Relaxed crystal structures

Y4PdGa3 (Pmm2), relaxed in r2SCAN:
{"group": "Pmm2", "cell": {"a": 4.113, "b": 4.174, "c": 10.979}, "sites": [["Y", "1a", 0, 0, 0], ["Y", "1b", 0, 0.5, 0.2871], ["Y", "1c", 0.5, 0, 0.508], ["Y", "1d", 0.5, 0.5, 0.7845], ["Pd", "1a", 0, 0, 0.7233], ["Ga", "1b", 0, 0.5, 0.565], ["Ga", "1c", 0.5, 0, 0.2176], ["Ga", "1d", 0.5, 0.5, 0.0731]]}

Ru3PdGa4 (Pmmm), relaxed in r2SCAN:
{"group": "Pmmm", "cell": {"a": 3.062, "b": 4.209, "c": 8.487}, "sites": [["Ru", "1a", 0, 0, 0], ["Ru", "2r", 0, 0.5, 0.2583], ["Pd", "1c", 0, 0, 0.5], ["Ga", "1f", 0.5, 0.5, 0], ["Ga", "1h", 0.5, 0.5, 0.5], ["Ga", "2s", 0.5, 0, 0.2408]]}

Li4PdAl3 (P-4m2), relaxed in r2SCAN:
{"group": "P-4m2", "cell": {"a": 4.365, "c": 6.242}, "sites": [["Li", "1a", 0, 0, 0], ["Li", "1c", 0.5, 0.5, 0.5], ["Li", "2g", 0, 0.5, 0.2391], ["Pd", "1b", 0.5, 0.5, 0], ["Al", "1d", 0, 0, 0.5], ["Al", "2g", 0, 0.5, 0.769]]}

Ru3PdGa4 (P4/mmm), relaxed in r2SCAN:
{"group": "P4/mmm", "cell": {"a": 3.031, "c": 11.953}, "sites": [["Pd", "1a", 0, 0, 0], ["Ru", "1b", 0, 0, 0.5], ["Ru", "2g", 0, 0, 0.2499], ["Ga", "2h", 0.5, 0.5, 0.1357], ["Ga", "2h", 0.5, 0.5, 0.3771]]}

Sc4PdZn3 (P4/mmm), relaxed in revTPSS:
{"group": "P4/mmm", "cell": {"a": 3.309, "c": 13.124}, "sites": [["Sc", "2g", 0, 0, 0.1225], ["Sc", "2g", 0, 0, 0.3739], ["Pd", "1c", 0.5, 0.5, 0], ["Zn", "1d", 0.5, 0.5, 0.5], ["Zn", "2h", 0.5, 0.5, 0.2494]]}
